Relaxed point defects in AgYSe2 (P212121)

Each is one defect in a periodic cell, named by the atoms that it adds and removes. Nearby atoms may have rearranged, and its site needn't be the most stable one. Unless it was free, the lattice is the bulk crystal's, which may come from another functional.

One Se vacancy (Ag16Se31Y16, charge +2), loosely relaxed in r2SCAN:
63
Lattice="8.4899 -6.818 0 -8.4899 -6.818 0 0 0 -13.7862" pbc="T T T"
Se -7.384 -6.86 -13.365
Se -3.151 -6.773 -13.449
Se 1.058 -6.779 -13.434
Se 5.402 -6.749 -13.384
Ag -0.067 -8.851 -12.059
Ag 4.081 -8.878 -12.092
Ag -4.312 -8.818 -12.073
Y -0.971 -12.182 -11.973
Y -5.229 -5.442 -12.023
Y -1.015 -5.424 -12.03
Y 3.187 -5.416 -12.018
Ag -0.139 -2.114 -12.03
Se -3.129 -10.829 -10.705
Se 1.153 -10.824 -10.652
Se -3.143 -4.006 -10.709
Se 1.092 -4.061 -10.634
Se -5.414 -7.442 -10.005
Se -1.188 -7.433 -10.001
Se 3.083 -7.438 -10.015
Se 7.383 -7.405 -10.013
Y -3.31 -8.856 -8.695
Y 0.935 -8.78 -8.657
Y 5.268 -8.797 -8.735
Ag 4.202 -5.399 -8.699
Ag -4.366 -5.332 -8.703
Y 0.967 -2.041 -8.65
Ag 0.09 -12.215 -8.593
Ag -0.042 -5.463 -8.566
Se -1.166 -3.371 -7.256
Se -1.128 -10.117 -7.216
Se 3.112 -10.012 -7.243
Se 3.107 -3.4 -7.247
Se -3.378 -6.834 -6.573
Se 5.401 -6.769 -6.645
Se -7.493 -6.911 -6.532
Se 0.961 -6.951 -6.42
Ag -5.562 -5.165 -5.617
Y 3.349 -7.977 -5.298
Y -1.376 -8.093 -5.234
Ag 1.992 -4.774 -5.201
Ag -2.005 -11.546 -5.137
Y -5.461 -8.342 -5.113
Ag -2.183 -4.78 -5.144
Y -1.115 -1.423 -5.142
Se -3.265 -9.59 -3.759
Se -3.33 -2.759 -3.804
Se 0.927 -2.812 -3.727
Se -5.334 -6.17 -3.169
Se -1.005 -6.229 -3.158
Se 3.184 -6.218 -3.126
Se 7.48 -6.193 -3.138
Y -3.165 -4.846 -1.786
Y 5.347 -4.825 -1.767
Ag -6.35 -8.248 -1.704
Ag -2.158 -8.204 -1.714
Ag 6.233 -8.236 -1.735
Y 1.085 -4.848 -1.732
Y 1.074 -11.865 -1.621
Ag 3.244 -7.738 -0.9
Se 3.131 -10.371 -0.43
Se -0.965 -10.305 -0.415
Se -1.072 -3.488 -0.384
Se 3.218 -3.507 -0.362

One Se vacancy (Ag16Se31Y16, charge -2), relaxed in r2SCAN:
63
Lattice="8.4899 -6.818 0 -8.4899 -6.818 0 0 0 -13.7862" pbc="T T T"
Se 1.124 -6.764 -13.463
Se -7.395 -6.741 -13.482
Se -3.144 -6.788 -13.437
Se 5.32 -6.761 -13.379
Y -0.996 -12.247 -12.052
Ag 4.106 -8.903 -12.091
Ag 0.053 -8.838 -12.09
Y -5.274 -5.426 -12.087
Ag -0.031 -1.997 -12.121
Ag -4.331 -8.826 -12.044
Y -0.985 -5.443 -12.04
Y 3.218 -5.42 -12.037
Se 1.119 -10.873 -10.665
Se -3.126 -10.841 -10.698
Se -3.153 -4.077 -10.653
Se 1.11 -4.019 -10.686
Se 3.115 -7.454 -10
Se 7.345 -7.459 -10.035
Se -5.384 -7.417 -9.992
Se -1.125 -7.444 -10.044
Y 5.22 -8.872 -8.652
Ag 0.031 -12.289 -8.559
Y -3.227 -8.821 -8.63
Y 0.969 -8.842 -8.63
Ag 0.052 -5.469 -8.623
Ag 4.325 -5.438 -8.628
Y 0.984 -1.999 -8.632
Ag -4.279 -5.399 -8.502
Se -1.131 -10.165 -7.347
Se -1.121 -3.396 -7.274
Se 3.128 -3.367 -7.274
Se 3.066 -10.143 -7.135
Se 5.444 -6.863 -6.619
Se -7.464 -6.932 -6.524
Se -3.14 -6.931 -6.511
Se 1.023 -6.89 -6.51
Y -5.328 -8.19 -5.161
Y 3.322 -8.008 -5.236
Y -0.988 -8.395 -5.054
Ag -1.974 -4.844 -5.147
Ag 2.253 -4.768 -5.141
Y -1.082 -1.443 -5.123
Ag 1.503 -10.376 -4.649
Ag -1.018 -11.268 -4.453
Se -3.268 -2.853 -3.851
Se -3.289 -9.676 -3.79
Se 1.035 -2.803 -3.763
Se -5.339 -6.06 -3.265
Se -0.975 -6.275 -3.088
Se 3.234 -6.207 -3.085
Se 7.429 -6.543 -2.868
Ag 1.717 -8.55 -2.638
Y 1.017 -11.557 -1.911
Ag -2.3 -8.252 -1.76
Ag -6.243 -8.113 -1.802
Y -3.198 -4.872 -1.813
Y 5.391 -4.861 -1.774
Y 1.113 -4.822 -1.758
Ag 6.063 -8.44 -1.614
Se -1.029 -10.268 -0.385
Se 3.198 -10.324 -0.409
Se -1.051 -3.546 -0.361
Se 3.227 -3.473 -0.371

One Se vacancy (Ag16Se31Y16, charge -1, atomic moments summing to 0.6 μB), relaxed in r2SCAN:
63
Lattice="8.4899 -6.818 0 -8.4899 -6.818 0 0 0 -13.7862" pbc="T T T"
Se -7.387 -6.778 -13.452
Se 1.116 -6.764 -13.46
Se -3.145 -6.781 -13.438
Se 5.334 -6.768 -13.399
Ag 4.116 -8.9 -12.094
Ag 0.044 -8.84 -12.099
Y -5.262 -5.426 -12.066
Ag -0.061 -2.033 -12.083
Y -0.999 -12.253 -12.038
Ag -4.306 -8.836 -12.038
Y -0.983 -5.45 -12.034
Y 3.218 -5.437 -12.036
Se -3.124 -10.858 -10.685
Se 1.12 -10.871 -10.666
Se -3.145 -4.068 -10.66
Se 1.122 -4.033 -10.677
Se -1.126 -7.465 -10.029
Se 3.113 -7.465 -10.003
Se 7.345 -7.463 -10.022
Se -5.378 -7.43 -9.993
Y 5.22 -8.873 -8.652
Ag 0.055 -12.288 -8.583
Y 0.982 -8.85 -8.629
Y -3.239 -8.841 -8.634
Ag 0.035 -5.469 -8.637
Ag 4.299 -5.443 -8.625
Y 0.989 -2.009 -8.634
Ag -4.289 -5.388 -8.545
Se -1.118 -10.183 -7.286
Se -1.118 -3.401 -7.269
Se 3.127 -3.371 -7.253
Se 3.072 -10.158 -7.129
Se 5.43 -6.859 -6.614
Se -7.454 -6.915 -6.528
Se -3.172 -6.907 -6.527
Se 1.038 -6.879 -6.517
Y -5.343 -8.2 -5.153
Y 3.323 -8.027 -5.25
Y -1.072 -1.444 -5.152
Y -1.053 -8.251 -5.115
Ag -2.01 -4.833 -5.135
Ag 2.261 -4.776 -5.104
Ag -1.101 -11.212 -4.622
Ag 1.543 -10.47 -4.649
Se -3.251 -9.657 -3.79
Se -3.25 -2.822 -3.829
Se 1.033 -2.789 -3.75
Se -5.331 -6.06 -3.26
Se -0.969 -6.258 -3.085
Se 3.185 -6.27 -3.055
Se 7.457 -6.411 -2.975
Ag 1.696 -8.63 -2.65
Y 1.06 -11.645 -1.804
Ag -6.23 -8.118 -1.782
Y -3.192 -4.852 -1.795
Y 5.359 -4.861 -1.772
Ag -2.275 -8.24 -1.746
Y 1.11 -4.803 -1.734
Ag 6.115 -8.359 -1.649
Se -1.024 -10.293 -0.394
Se 3.181 -10.307 -0.411
Se -1.058 -3.522 -0.354
Se 3.234 -3.47 -0.365

One Ag vacancy (Ag15Se32Y16, charge -1), loosely relaxed in r2SCAN:
63
Lattice="8.4899 -6.818 0 -8.4899 -6.818 0 0 0 -13.7862" pbc="T T T"
Se -7.376 -6.759 -13.438
Se 1.13 -6.76 -13.422
Se -3.127 -6.745 -13.429
Se 5.374 -6.749 -13.422
Ag -4.267 -8.825 -12.052
Ag 4.213 -8.826 -12.055
Y -0.968 -12.235 -11.979
Ag 0.053 -8.857 -12.05
Y -5.273 -5.394 -12.015
Y -0.985 -5.416 -12.023
Y 3.27 -5.405 -12.015
Ag -0.131 -2.019 -12.023
Se 1.122 -10.859 -10.666
Se -3.102 -10.834 -10.664
Se -3.119 -4.034 -10.678
Se 1.145 -4.021 -10.672
Se -5.367 -7.431 -10.014
Se -1.135 -7.439 -10.024
Se 3.106 -7.43 -10.006
Se 7.382 -7.413 -9.996
Y 0.975 -8.878 -8.662
Y 5.274 -8.795 -8.684
Y 0.98 -1.954 -8.659
Y -3.233 -8.821 -8.622
Ag -4.228 -5.417 -8.622
Ag 0.043 -5.434 -8.638
Ag 4.28 -5.419 -8.619
Se -1.105 -10.154 -7.265
Se 3.144 -10.153 -7.27
Se -1.117 -3.36 -7.267
Se 3.124 -3.346 -7.262
Se -7.496 -6.89 -6.543
Se -3.277 -6.852 -6.514
Se 1.013 -6.877 -6.546
Se 5.254 -6.88 -6.533
Ag -2.023 -11.624 -5.208
Ag 2.105 -11.629 -5.214
Y -1.156 -8.225 -5.177
Y 3.11 -8.228 -5.159
Ag -2.089 -4.797 -5.165
Ag 2.154 -4.808 -5.177
Y -1.11 -1.401 -5.163
Y -5.427 -8.225 -5.14
Se -3.261 -9.62 -3.784
Se 0.982 -9.609 -3.793
Se -3.257 -2.789 -3.78
Se 0.971 -2.819 -3.757
Se -5.232 -6.192 -3.127
Se -0.974 -6.204 -3.117
Se 3.277 -6.207 -3.125
Se 7.512 -6.207 -3.122
Y 1.138 -11.626 -1.765
Y -3.103 -4.816 -1.764
Y 1.158 -4.827 -1.754
Y 5.401 -4.812 -1.763
Ag -6.392 -8.21 -1.737
Ag -2.164 -8.215 -1.735
Ag 2.093 -8.215 -1.742
Ag 6.335 -8.213 -1.728
Se -1.003 -10.291 -0.361
Se 3.25 -10.279 -0.378
Se -0.99 -3.47 -0.364
Se 3.256 -3.468 -0.363

One Y vacancy (Ag16Se32Y15, charge -3), loosely relaxed in r2SCAN:
63
Lattice="8.4899 -6.818 0 -8.4899 -6.818 0 0 0 -13.7862" pbc="T T T"
Se -7.398 -6.794 -13.458
Se -3.18 -6.721 -13.467
Se 1.082 -6.772 -13.44
Se 5.364 -6.752 -13.441
Ag -4.253 -8.808 -12.081
Ag 4.155 -8.812 -12.096
Y -0.968 -12.189 -12.018
Y -1.024 -5.453 -11.987
Y -5.309 -5.39 -12.014
Y 3.239 -5.434 -12.002
Ag -0.152 -2.013 -12.02
Ag 0.719 -8.372 -11.244
Se 1.119 -10.883 -10.737
Se -3.127 -10.829 -10.698
Se -3.149 -3.976 -10.729
Se 1.111 -4.029 -10.656
Se -1.408 -7.35 -10.068
Se -5.394 -7.452 -10.018
Se 3.145 -7.413 -10.01
Se 7.35 -7.388 -9.979
Ag 0.711 -6.218 -8.982
Ag -4.31 -5.393 -8.671
Ag 0.139 -12.083 -8.577
Y -3.212 -8.857 -8.618
Y 5.185 -8.86 -8.627
Ag 4.228 -5.373 -8.619
Y 0.964 -1.984 -8.643
Se -1.104 -3.338 -7.29
Se -1.176 -10.192 -7.227
Se 3.197 -10.204 -7.229
Se 3.087 -3.328 -7.239
Se -7.498 -6.868 -6.522
Se -3.267 -6.89 -6.522
Se 5.189 -6.86 -6.539
Se 0.965 -6.825 -6.464
Ag -2.111 -11.563 -5.189
Ag 2.232 -11.586 -5.194
Y -1.124 -8.263 -5.236
Y 3.029 -8.247 -5.25
Ag -2.032 -4.807 -5.228
Y -1.196 -1.41 -5.204
Y -5.39 -8.227 -5.142
Ag 1.974 -4.813 -5.149
Se 0.958 -9.629 -3.781
Se -3.277 -2.79 -3.791
Se 0.943 -2.769 -3.767
Se -3.295 -9.57 -3.728
Se 7.475 -6.204 -3.17
Se -5.249 -6.198 -3.126
Se -1.004 -6.217 -3.113
Se 3.257 -6.227 -3.119
Y 1.088 -11.637 -1.77
Ag 6.28 -8.208 -1.752
Y -3.108 -4.809 -1.786
Y 1.133 -4.831 -1.777
Y 5.381 -4.804 -1.767
Ag -6.422 -8.218 -1.737
Ag -2.136 -8.22 -1.668
Ag 2.065 -8.222 -1.742
Se -1.004 -10.307 -0.366
Se 3.22 -10.298 -0.402
Se -1.007 -3.471 -0.373
Se 3.215 -3.478 -0.368

One Y vacancy (Ag16Se32Y15, charge -2, atomic moments summing to 0.7 μB), loosely relaxed in r2SCAN:
63
Lattice="8.4899 -6.818 0 -8.4899 -6.818 0 0 0 -13.7862" pbc="T T T"
Se -7.407 -6.798 -13.457
Se -3.179 -6.729 -13.46
Se 1.085 -6.771 -13.434
Se 5.34 -6.765 -13.433
Ag -4.263 -8.805 -12.072
Ag 4.126 -8.832 -12.099
Y -0.986 -12.192 -12.038
Y -5.327 -5.401 -12.027
Y -1.036 -5.445 -12.019
Y 3.23 -5.405 -12.025
Ag -0.164 -2.015 -12.028
Ag 0.785 -8.357 -11.233
Se 1.098 -10.873 -10.716
Se -3.136 -10.824 -10.687
Se -3.162 -3.985 -10.721
Se 1.093 -4.042 -10.65
Se -1.353 -7.346 -10.051
Se -5.392 -7.445 -10.017
Se 3.168 -7.411 -10.018
Se 7.36 -7.39 -9.984
Ag 0.793 -6.22 -9.002
Ag -4.296 -5.395 -8.659
Ag 0.12 -12.088 -8.576
Y 5.207 -8.874 -8.605
Y -3.218 -8.846 -8.608
Ag 4.233 -5.37 -8.612
Y 0.969 -1.981 -8.631
Se -1.097 -3.345 -7.285
Se -1.182 -10.194 -7.228
Se 3.183 -10.206 -7.242
Se 3.084 -3.336 -7.236
Se -7.502 -6.865 -6.523
Se -3.259 -6.885 -6.523
Se 5.193 -6.861 -6.544
Se 0.968 -6.828 -6.487
Ag -2.114 -11.564 -5.189
Ag 2.235 -11.59 -5.195
Y -1.123 -8.265 -5.231
Y 3.038 -8.266 -5.249
Ag -2.013 -4.804 -5.217
Y -1.19 -1.413 -5.199
Y -5.39 -8.221 -5.14
Ag 1.953 -4.811 -5.149
Se 0.961 -9.632 -3.788
Se -3.27 -2.793 -3.79
Se 0.949 -2.762 -3.763
Se -3.287 -9.572 -3.735
Se 7.459 -6.205 -3.17
Se -5.253 -6.196 -3.122
Se -0.998 -6.223 -3.117
Se 3.234 -6.217 -3.131
Y 1.077 -11.643 -1.771
Ag 2.056 -8.22 -1.752
Ag 6.271 -8.201 -1.751
Y -3.107 -4.816 -1.786
Y 1.125 -4.82 -1.774
Y 5.376 -4.807 -1.768
Ag -6.419 -8.21 -1.733
Ag -2.133 -8.222 -1.67
Se -1.012 -10.303 -0.362
Se 3.214 -10.295 -0.404
Se -1.013 -3.464 -0.37
Se 3.218 -3.469 -0.372

One interstitial Se atom (Ag16Se33Y16, charge -2), relaxed in r2SCAN:
65
Lattice="8.4899 -6.818 0 -8.4899 -6.818 0 0 0 -13.7862" pbc="T T T"
Se 0.999 -6.814 -13.507
Se 5.308 -6.784 -13.514
Se -3.288 -6.652 -13.422
Se -7.34 -6.59 -13.417
Ag 0.354 -2.025 -12.32
Ag -4.323 -8.802 -12.162
Ag -2.585 -2.365 -12.217
Y -1.118 -12.184 -12.096
Ag 0.079 -9.048 -12.136
Y -1.038 -5.42 -12.111
Y -5.332 -4.887 -11.936
Y 3.151 -5.895 -11.787
Se 3.138 -8.846 -11.188
Se -3.243 -10.818 -10.789
Se 1.111 -4.021 -10.795
Se 0.789 -11.077 -10.445
Se -2.949 -4.328 -10.426
Se -1.064 -7.477 -10.152
Se 7.253 -7.55 -10.204
Se -5.48 -7.331 -10.147
Se 3.112 -6.48 -9.071
Y 4.972 -8.698 -8.91
Y 1.228 -8.633 -8.947
Y -3.294 -8.675 -8.841
Y 0.949 -1.999 -8.781
Ag -0.038 -5.409 -8.677
Ag -0.501 -12.448 -8.454
Ag -4.517 -5.524 -8.47
Ag 5.14 -4.93 -8.039
Se -1.165 -10.056 -7.383
Se -1.202 -3.306 -7.398
Se 3.093 -3.21 -7.351
Se 3.035 -10.149 -7.332
Se -7.582 -6.927 -6.579
Se -3.272 -6.896 -6.554
Se 0.844 -6.941 -6.504
Se 5.257 -7.062 -6.425
Ag 1.861 -4.736 -5.444
Ag 1.946 -11.652 -5.251
Ag -2.17 -11.597 -5.297
Ag -1.973 -4.861 -5.319
Y 2.995 -8.288 -5.184
Y -5.438 -8.232 -5.208
Y -1.155 -1.557 -5.162
Y -1.205 -8.301 -5.144
Se -3.346 -2.949 -3.915
Se 0.922 -9.651 -3.843
Se -3.349 -9.628 -3.802
Se 1.002 -2.817 -3.76
Se 3.183 -6.166 -3.265
Se -5.334 -6.282 -3.18
Se 7.391 -6.253 -3.195
Se -1.046 -6.259 -3.147
Y 1.044 -11.67 -1.872
Ag 6.092 -8.251 -1.939
Y -3.215 -4.909 -1.851
Y 1.112 -4.896 -1.799
Y 5.289 -4.827 -1.828
Ag -2.297 -8.182 -1.669
Ag -6.311 -8.284 -1.57
Ag 3.13 -7.758 -1.156
Se 3.161 -10.317 -0.639
Se -1.077 -10.285 -0.465
Se -1.089 -3.467 -0.495
Se 3.172 -3.654 -0.313

One interstitial Se atom (Ag16Se33Y16, charge -1, atomic moments summing to 0.7 μB), relaxed in r2SCAN:
65
Lattice="8.4899 -6.818 0 -8.4899 -6.818 0 0 0 -13.7862" pbc="T T T"
Se 1 -6.8 -13.506
Se 5.312 -6.776 -13.51
Se -7.361 -6.658 -13.449
Se -3.26 -6.703 -13.443
Ag -2.694 -2.385 -12.296
Ag 0.223 -2.025 -12.268
Y -1.093 -12.199 -12.101
Ag 0.012 -9.013 -12.138
Ag -4.342 -8.822 -12.145
Y -1.045 -5.417 -12.119
Y -5.318 -5.121 -11.98
Y 3.154 -5.71 -11.898
Se 3.121 -8.579 -11.063
Se -3.201 -10.818 -10.766
Se 1.082 -4.02 -10.776
Se 0.876 -11.047 -10.525
Se -3.021 -4.295 -10.484
Se 7.258 -7.541 -10.181
Se -1.085 -7.467 -10.146
Se -5.482 -7.383 -10.121
Se 3.118 -6.553 -9.165
Y 1.155 -8.67 -8.879
Y -3.284 -8.684 -8.81
Y 5.026 -8.73 -8.842
Y 0.932 -2.02 -8.751
Ag -0.09 -5.417 -8.671
Ag -0.415 -12.414 -8.516
Ag -4.521 -5.528 -8.477
Ag 5.161 -4.96 -8.094
Se -1.134 -10.066 -7.38
Se -1.221 -3.319 -7.378
Se 3.108 -3.271 -7.36
Se 3.041 -10.15 -7.322
Se -7.573 -6.929 -6.586
Se -3.271 -6.897 -6.557
Se 0.863 -6.919 -6.511
Se 5.244 -7.028 -6.432
Ag 1.886 -4.736 -5.408
Ag -2.119 -11.6 -5.278
Ag -1.993 -4.861 -5.283
Ag 1.928 -11.649 -5.241
Y 2.997 -8.288 -5.166
Y -5.434 -8.243 -5.212
Y -1.159 -1.531 -5.155
Y -1.195 -8.287 -5.143
Se -3.343 -2.927 -3.895
Se -3.341 -9.641 -3.826
Se 0.924 -9.64 -3.825
Se 0.994 -2.818 -3.77
Se 3.197 -6.176 -3.252
Se -5.32 -6.262 -3.192
Se 7.425 -6.25 -3.184
Se -1.052 -6.257 -3.142
Y 1.068 -11.652 -1.857
Ag 6.107 -8.238 -1.924
Y -3.212 -4.897 -1.842
Y 1.112 -4.903 -1.812
Y 5.311 -4.831 -1.84
Ag -2.294 -8.212 -1.713
Ag -6.32 -8.274 -1.636
Ag 3.116 -7.77 -1.141
Se -1.069 -10.292 -0.461
Se 3.176 -10.321 -0.524
Se -1.075 -3.469 -0.5
Se 3.182 -3.63 -0.33

One interstitial Ag atom (Ag17Se32Y16, charge +1), loosely relaxed in r2SCAN:
65
Lattice="8.4899 -6.818 0 -8.4899 -6.818 0 0 0 -13.7862" pbc="T T T"
Se -7.329 -6.781 -13.45
Se 5.376 -6.798 -13.453
Se -3.089 -6.8 -13.421
Se 1.107 -6.723 -13.416
Ag 1.278 -9.32 -12.824
Ag -4.397 -8.874 -12.055
Ag 0.018 -2.031 -12.077
Y -0.971 -12.314 -12.046
Ag -1.463 -8.881 -12.047
Ag 4.227 -8.822 -12.048
Y -5.225 -5.435 -12.013
Y -0.985 -5.38 -11.999
Y 3.281 -5.442 -12.041
Se -3.08 -10.875 -10.672
Se 1.126 -10.893 -10.664
Se -3.114 -4.027 -10.68
Se 1.179 -4.028 -10.681
Se -5.362 -7.45 -10.006
Se 7.363 -7.473 -10.031
Se 3.123 -7.44 -10.005
Se -1.1 -7.373 -9.933
Y -3.231 -8.824 -8.654
Y 1.003 -2.013 -8.651
Ag -0.034 -12.313 -8.584
Y 1.014 -8.84 -8.646
Y 5.245 -8.84 -8.642
Ag 4.253 -5.46 -8.577
Ag -4.17 -5.449 -8.623
Ag 0.164 -5.363 -8.571
Se -1.102 -10.196 -7.277
Se 3.137 -10.2 -7.269
Se -1.108 -3.36 -7.265
Se 3.143 -3.368 -7.278
Se -7.465 -6.903 -6.531
Se -3.222 -6.903 -6.53
Se 1.02 -6.921 -6.532
Se 5.262 -6.912 -6.523
Ag -2.039 -11.666 -5.183
Ag 2.214 -11.668 -5.174
Y -5.361 -8.261 -5.154
Y -1.132 -8.272 -5.153
Ag -2.053 -4.837 -5.183
Ag 2.175 -4.821 -5.186
Y 3.126 -8.276 -5.139
Y -1.12 -1.438 -5.141
Se -3.244 -9.672 -3.802
Se 0.994 -9.67 -3.793
Se -3.239 -2.84 -3.786
Se 1.004 -2.817 -3.792
Se -5.166 -6.248 -3.128
Se -0.916 -6.247 -3.144
Se 3.256 -6.243 -3.133
Se 7.538 -6.246 -3.123
Y 1.197 -11.703 -1.813
Ag -6.339 -8.257 -1.751
Ag -2.166 -8.218 -1.806
Ag 1.956 -8.19 -1.773
Y -3.009 -4.877 -1.812
Y 5.384 -4.896 -1.816
Y 1.171 -4.805 -1.782
Ag 6.372 -8.268 -1.747
Se -0.983 -10.349 -0.423
Se 3.334 -10.343 -0.423
Se -0.972 -3.497 -0.364
Se 3.292 -3.502 -0.386

One interstitial Y atom (Ag16Se32Y17, charge +3), relaxed in r2SCAN:
65
Lattice="8.4899 -6.818 0 -8.4899 -6.818 0 0 0 -13.7862" pbc="T T T"
Se 1.098 -6.617 -13.619
Se -7.318 -6.805 -13.468
Se 5.418 -6.783 -13.525
Se -3.127 -6.705 -13.493
Y 1.084 -9 -12.297
Ag -2.334 -8.943 -12.204
Ag 4.552 -8.895 -12.097
Y 3.309 -5.513 -12.121
Y -0.993 -5.363 -12.066
Ag 0.194 -2.082 -12.073
Y -0.987 -12.412 -12.015
Y -5.197 -5.538 -11.992
Ag -5.203 -9.119 -11.82
Se 1.203 -4.149 -10.654
Se -3.152 -11.017 -10.632
Se -3.06 -4.136 -10.635
Se 1.138 -11.101 -10.52
Se -0.856 -7.69 -10.297
Se 3.03 -7.676 -10.245
Se 7.393 -7.584 -10.061
Se -5.31 -7.418 -9.906
Y -3.147 -8.864 -8.684
Y 5.275 -8.893 -8.651
Ag 4.118 -5.58 -8.619
Ag 0.152 -5.465 -8.572
Y 1.049 -2.057 -8.62
Ag -0.214 -12.424 -8.497
Y 1.058 -8.968 -8.497
Ag -4.058 -5.409 -8.528
Se -1.083 -3.38 -7.266
Se 3.224 -3.355 -7.281
Se -1.1 -10.213 -7.231
Se 3.207 -10.214 -7.203
Se -3.118 -6.921 -6.58
Se 1.045 -6.917 -6.561
Se 5.255 -6.898 -6.609
Se -7.424 -6.89 -6.549
Ag -2.108 -11.673 -5.182
Y -5.299 -8.189 -5.189
Ag -2.014 -4.797 -5.175
Ag 2.246 -4.787 -5.216
Y -1.102 -1.389 -5.186
Ag 2.179 -11.649 -5.144
Y -1.089 -8.237 -5.109
Y 3.156 -8.223 -5.127
Se 1.053 -2.726 -3.867
Se -3.218 -9.616 -3.781
Se 1.023 -9.63 -3.766
Se -3.223 -2.774 -3.793
Se 3.323 -6.156 -3.155
Se -5.122 -6.17 -3.123
Se -0.928 -6.164 -3.134
Se 7.557 -6.177 -3.145
Y 1.2 -4.671 -1.91
Y 1.215 -11.702 -1.823
Ag -6.299 -8.206 -1.805
Ag 2.147 -8.177 -1.839
Ag 6.438 -8.228 -1.811
Ag -2.269 -8.12 -1.832
Y 5.451 -4.809 -1.809
Y -3 -4.747 -1.808
Se 3.326 -3.46 -0.388
Se -0.931 -3.428 -0.373
Se -0.843 -10.265 -0.254
Se 3.154 -10.219 -0.224

One interstitial Y atom (Ag16Se32Y17, charge +2, atomic moments summing to 0.6 μB), loosely relaxed in r2SCAN:
65
Lattice="8.4899 -6.818 0 -8.4899 -6.818 0 0 0 -13.7862" pbc="T T T"
Se 1.094 -6.648 -13.612
Se -7.311 -6.798 -13.461
Se 5.434 -6.805 -13.515
Se -3.134 -6.72 -13.473
Y 1.07 -8.987 -12.255
Ag -2.236 -8.947 -12.209
Ag 4.429 -8.869 -12.094
Y 3.3 -5.528 -12.132
Y -0.989 -5.372 -12.075
Ag 0.187 -2.078 -12.077
Y -0.988 -12.376 -12.015
Y -5.206 -5.513 -11.991
Ag -5.155 -9.156 -11.819
Se -3.05 -4.097 -10.662
Se 1.208 -4.136 -10.654
Se -3.156 -10.998 -10.632
Se 1.147 -11.093 -10.531
Se -0.878 -7.642 -10.255
Se 3.028 -7.628 -10.186
Se 7.396 -7.568 -10.054
Se -5.289 -7.419 -9.91
Y -3.141 -8.863 -8.686
Y 5.282 -8.878 -8.659
Ag 4.148 -5.561 -8.604
Ag 0.119 -5.519 -8.601
Ag -4.044 -5.383 -8.554
Y 1.056 -2.056 -8.643
Ag -0.181 -12.402 -8.503
Y 1.056 -8.946 -8.528
Se -1.078 -3.386 -7.282
Se 3.225 -3.35 -7.284
Se -1.101 -10.2 -7.232
Se 3.21 -10.203 -7.209
Se -7.423 -6.9 -6.56
Se -3.125 -6.917 -6.589
Se 5.255 -6.899 -6.599
Se 1.042 -6.904 -6.534
Ag -2.072 -11.681 -5.173
Ag 2.185 -11.658 -5.156
Y -5.296 -8.194 -5.182
Ag -2.017 -4.79 -5.184
Ag 2.264 -4.794 -5.203
Y -1.102 -1.404 -5.194
Y -1.093 -8.229 -5.107
Y 3.142 -8.224 -5.121
Se 1.054 -2.75 -3.866
Se -3.216 -9.633 -3.785
Se 1.013 -9.637 -3.78
Se -3.229 -2.782 -3.795
Se 7.58 -6.216 -3.158
Se -5.134 -6.182 -3.133
Se -0.947 -6.162 -3.139
Se 3.338 -6.176 -3.14
Y 1.204 -4.694 -1.889
Y 1.201 -11.676 -1.8
Ag -6.323 -8.203 -1.799
Ag 2.114 -8.2 -1.827
Ag 6.425 -8.239 -1.805
Ag -2.325 -8.091 -1.842
Y 5.491 -4.825 -1.792
Y -3.037 -4.748 -1.789
Se 3.342 -3.466 -0.405
Se -0.93 -3.435 -0.376
Se -0.859 -10.301 -0.291
Se 3.17 -10.253 -0.247

Se in place of one Ag atom (Ag15Se33Y16, charge +1), loosely relaxed in r2SCAN:
64
Lattice="8.4899 -6.818 0 -8.4899 -6.818 0 0 0 -13.7862" pbc="T T T"
Se 5.331 -6.773 -13.455
Se -7.358 -6.712 -13.415
Se -3.096 -6.736 -13.414
Se 1.123 -6.742 -13.418
Y -1.07 -12.197 -12.161
Ag 0.264 -2.111 -12.191
Ag -4.172 -8.884 -12.065
Ag -0.21 -8.795 -12.107
Ag 4.173 -8.845 -12.054
Y -5.194 -5.419 -12.026
Y -0.955 -5.37 -12.026
Y 3.256 -5.41 -12.019
Se -3.066 -3.971 -10.66
Se -3.088 -10.911 -10.615
Se 1.024 -10.94 -10.586
Se 1.171 -4.039 -10.611
Se 7.321 -7.566 -10.165
Se -5.245 -7.455 -10.043
Se 3.076 -7.475 -10.025
Se -1.121 -7.423 -10.022
Se 0.197 -12.772 -8.942
Y 1.113 -1.944 -8.675
Y 5.14 -8.86 -8.565
Y -3.187 -8.841 -8.601
Y 0.961 -8.74 -8.571
Ag 4.247 -5.46 -8.595
Ag -4.177 -5.394 -8.64
Ag -0.024 -5.409 -8.569
Se -1.096 -3.277 -7.274
Se 3.065 -10.193 -7.237
Se -1.074 -10.08 -7.196
Se 3.143 -3.327 -7.247
Se 5.238 -6.874 -6.526
Se -3.284 -6.832 -6.519
Se 1.004 -6.81 -6.503
Se -7.582 -6.867 -6.427
Ag -2.025 -11.605 -5.203
Ag -2.1 -4.763 -5.197
Ag 2.109 -11.626 -5.126
Y -5.376 -8.225 -5.111
Y -1.164 -8.158 -5.128
Y 3.073 -8.205 -5.116
Ag 2.157 -4.75 -5.146
Y -1.197 -1.442 -5.086
Se -3.26 -9.597 -3.78
Se 0.958 -9.587 -3.765
Se -3.321 -2.802 -3.768
Se 0.976 -2.77 -3.755
Se -5.219 -6.194 -3.109
Se 3.251 -6.19 -3.116
Se 7.491 -6.189 -3.11
Se -0.988 -6.147 -3.113
Y 1.152 -11.628 -1.792
Ag -2.182 -8.164 -1.763
Ag 6.331 -8.215 -1.758
Y 5.362 -4.804 -1.796
Ag -6.392 -8.195 -1.715
Ag 2.061 -8.202 -1.728
Y -3.105 -4.793 -1.745
Y 1.143 -4.794 -1.747
Se -0.993 -10.257 -0.39
Se -1.01 -3.438 -0.354
Se 3.213 -10.281 -0.327
Se 3.258 -3.451 -0.346
